Relaxed structures from a DFT study of these cases:
- an O vacancy near the interface of amorphous Al2O3 on amorphous InGaZn4O7
- an O vacancy with added H near the interface of amorphous Al2O3 on amorphous InGaZn4O7

They can include metastable forms and reference structures, such as a clean host or a free molecule. Learned potentials proposed many of the starting structures, and made any amorphous part.

A periodic cell (Al52Ga11In11O155Zn44), relaxed in r2SCAN:
273
Lattice="11 0 0 0 11 0 0 0 25.5228" pbc="T T T"
Al 3.663 1.381 0.064
Zn 3.642 4.418 0.085
Zn 0.595 1.35 0.237
O 5.586 3.922 0.158
O 8.62 7.776 0.175
Al 10.736 4.603 0.373
Zn 2.27 7.007 0.412
Zn 5.128 8.651 0.414
Ga 6.675 0.516 0.537
Zn 10.559 7.916 0.482
O 7.062 9.754 0.609
In 7.599 5.809 0.689
O 3.241 8.867 0.79
Zn 8.653 2.313 1.447
O 3.028 5.619 1.444
O 6.039 7.213 1.422
O 3.978 1.9 1.716
O 10.445 1.549 1.82
O 6.905 1.376 2.137
O 7.775 3.975 2.06
O 10.893 4.48 2.149
O 0.913 7.61 2.072
In 7.783 8.437 2.149
In 5.728 3.193 2.302
Zn 4.511 6.511 2.399
O 8.694 6.562 2.523
Zn 1.394 5.692 2.608
Zn 2.405 8.898 2.657
Zn 10.734 10.892 2.797
O 9.582 9.333 2.979
O 1.7 10.682 3.001
Ga 3.082 0.953 3.064
Zn 0.347 2.778 3.179
O 4.907 4.864 3.333
Zn 10.545 7.668 3.535
In 8.955 4.806 3.649
O 3.829 7.896 3.621
O 6.999 9.569 3.681
Zn 6.375 0.576 3.833
O 2.164 2.409 3.833
O 4.457 10.944 3.755
O 5.442 2.454 4.438
Zn 5.266 8.986 4.435
O 1.956 5.462 4.47
Ga 8.702 10.004 4.638
O 10.202 3.345 4.717
In 3.436 3.851 4.679
O 10.328 0.16 4.789
Zn 5.767 5.786 4.838
O 1.003 8.394 4.813
O 9.949 6.348 5.01
Zn 2.657 7.262 5.085
Zn 1.115 10.348 5.141
O 7.575 5.011 5.28
O 7.7 0.431 5.364
Zn 4.415 0.674 5.613
O 6.402 7.42 5.561
Zn 9.434 1.617 5.846
In 0.364 4.85 5.791
Ga 8.18 6.876 5.909
O 8.96 8.678 5.904
O 2.544 0.342 6.056
O 4.684 4.688 6.085
In 6.469 3.271 6.174
O 5.013 9.792 6.204
In 10.851 8.058 6.581
Zn 1.46 1.727 6.677
O 1.896 3.612 6.69
O 3.328 7.699 6.832
Zn 6.658 10.764 6.899
O 5.466 1.455 7.106
O 8.214 2.464 7.138
Zn 5.414 8.128 7.219
Zn 3.017 9.658 7.202
O 0.948 9.587 7.406
O 10.771 1.525 7.531
O 0.554 6.256 7.452
O 8.648 6.799 7.752
Zn 4.632 5.083 7.962
O 6.195 3.983 8.248
Zn 2.347 6.824 8.205
O 6.782 9.535 8.39
Zn 9.718 2.886 8.456
O 5.549 6.72 8.538
Zn 0.161 10.907 8.546
Zn 4.188 1.22 8.558
Ga 1.951 3.765 8.562
Zn 6.949 2.235 8.686
Zn 7.243 5.603 8.742
O 3.901 10.298 8.847
Zn 10.187 5.752 8.864
O 3.062 5.139 9.117
O 2.642 2.18 9.151
In 8.362 8.414 9.165
O 8.751 4.458 9.255
O 0.346 4.047 9.393
O 9.576 10.112 9.597
O 5.706 1.339 9.932
O 2.196 7.74 9.864
Zn 5.656 10.166 9.97
O 8.598 1.987 10.079
O 10.206 7.111 10.323
O 1.204 10.996 10.263
Zn 5.508 7.218 10.393
O 7.465 7.031 10.475
In 2.855 9.598 10.524
Ga 8.506 0.261 10.658
Ga 8.35 3.688 10.906
Ga 0.891 7.242 11.002
Zn 3.43 5.141 11.059
In 2.17 1.703 11.185
O 4.708 8.776 11.19
Zn 10.846 10.032 11.222
O 7.165 10.209 11.221
Ga 5.383 2.416 11.349
Zn 0.268 4.324 11.338
O 6.589 3.814 11.38
O 3.576 0.218 11.689
O 3.756 3.287 11.673
O 9.472 4.824 11.85
Zn 8.793 6.791 11.861
O 1.585 5.743 11.99
O 4.827 6.11 11.975
O 0.453 2.541 12.107
O 0.867 8.704 12.104
O 9.552 0.086 12.223
Zn 6.259 5.152 12.781
Zn 4.718 7.864 12.944
Ga 10.012 1.67 12.997
Zn 7.539 9.708 13.012
O 5.486 1.597 13.126
O 8.414 2.607 13.124
Al 3.988 0.537 13.346
O 8.86 8.255 13.336
O 2.769 1.721 13.693
O 7.809 5.932 13.682
Al 1.979 6.138 13.735
Zn 10.737 8.542 13.69
Zn 4.079 3.282 13.795
Zn 9.078 4.499 13.752
O 2.979 7.599 13.821
Zn 1.255 2.797 14.141
O 6.221 8.36 14.136
Ga 6.936 2.208 14.2
O 6.11 3.943 14.405
O 2.621 4.63 14.413
O 4.055 10.09 14.389
O 10.846 1.366 14.549
O 10.701 4.055 14.513
O 0.562 6.824 14.553
O 6.944 10.768 14.575
Al 7.711 7.405 14.715
Al 2.604 9.048 14.744
O 0.984 9.734 14.687
Al 5.63 9.669 15.34
Al 0.112 0.009 15.552
O 4.228 2.745 15.842
O 7.658 1.823 15.865
Al 6.193 4.976 15.917
O 9.141 7.686 15.909
O 9.479 10.369 15.979
Al 7.844 0.062 16.076
Al 3.154 4.13 16.128
O 4.486 5.395 16.11
O 6.79 6.632 16.103
Al 10.746 6.932 16.053
Al 10.82 3.821 16.209
O 1.504 3.172 16.276
O 4.096 8.085 16.537
O 2.75 8.723 16.496
O 5.255 0.032 16.682
O 6.845 9.135 16.723
O 10.347 5.444 16.843
O 7.55 4.27 16.927
O 0.782 0.443 17.047
Al 4.776 1.699 17.094
Al 9.567 8.992 17.068
O 0.213 8.242 17.182
O 9.82 2.918 17.291
Al 1.573 1.862 17.509
Al 7.93 2.522 17.526
Al 3.821 6.39 17.498
Al 8.758 5.321 17.685
Al 6.578 7.516 17.739
O 2.954 4.753 17.809
O 7.68 0.25 17.876
O 3.248 1.523 18.001
O 6.065 2.498 18.103
Al 1.717 8.636 18.115
Al 6.134 10.31 18.105
O 5.277 6.437 18.471
O 7.941 6.645 18.516
O 2.595 7.191 18.571
O 9.353 9.513 18.732
O 1.074 2.873 18.878
O 2.291 10.098 18.883
O 5.944 8.803 19.017
O 8.736 2.02 19.198
Al 10.206 3.069 19.169
O 9.289 4.617 19.235
Al 8.909 0.248 19.317
Al 3.391 0.372 19.332
Al 2.45 4.036 19.327
O 5.149 0.194 19.419
Al 5.753 3.15 19.707
O 0.754 8.52 19.896
O 3.94 3.193 20.043
O 6.585 4.694 20.107
O 1.303 5.236 20.055
Al 10.013 8.578 20.064
Al 8.266 5.662 20.231
Al 5.362 5.955 20.162
O 10.683 0.33 20.265
Al 2.3 6.843 20.328
Al 1.201 10.235 20.425
O 9.382 7.062 20.496
Al 5.096 8.677 20.585
O 7.755 10.836 20.619
O 3.736 5.683 20.703
O 2.453 0.518 20.823
Al 6.132 0.426 21.018
O 10.645 3.055 20.974
O 3.36 8.353 20.957
O 5.876 2.156 21.146
O 5.985 7.232 21.208
Al 0.708 4.37 21.456
Al 10.789 1.464 21.721
O 9.6 9.248 21.662
O 5.321 9.996 21.699
Al 4.191 2.722 21.85
O 2.323 3.728 22.078
O 8.458 5.603 22.073
O 1.886 6.656 22.111
Al 9.089 7.346 22.229
O 0.999 10.081 22.327
Al 8.448 10.509 22.265
O 9.265 1.167 22.539
Al 2.391 0.358 22.619
Al 3.395 5.386 22.559
Al 3.011 8.114 22.749
O 4.001 1.189 22.762
O 4.788 4.145 22.806
O 6.848 0.392 22.971
O 1.102 1.637 22.979
O 10.884 4.829 22.964
O 7.697 8.019 23.023
Al 6.043 7.288 23.123
O 4.277 6.906 23.162
O 10.508 7.527 23.275
O 7.619 3.423 23.385
Al 9.04 4.603 23.364
Al 10.672 9.341 23.399
Al 5.092 10.579 23.431
O 3.29 9.875 23.489
Al 7.931 1.707 23.57
Al 0.889 6.385 23.673
Al 1.714 3.296 23.823
O 9.016 9.998 23.92
Al 6.106 4.26 24
O 2.349 5.128 24.085
O 5.807 8.915 24.126
O 6.595 5.927 24.202
O 1.991 7.883 24.222
Al 7.766 8.928 24.605
O 3.111 2.777 24.761
Al 2.166 9.592 25.035
O 5.082 0.431 25.1
O 0.468 3.191 25.133
O 9.136 4.75 25.132
O 0.35 9.56 25.09
O 8.028 1.502 25.285
O 0.393 6.164 25.423
O 2.221 0.357 25.468
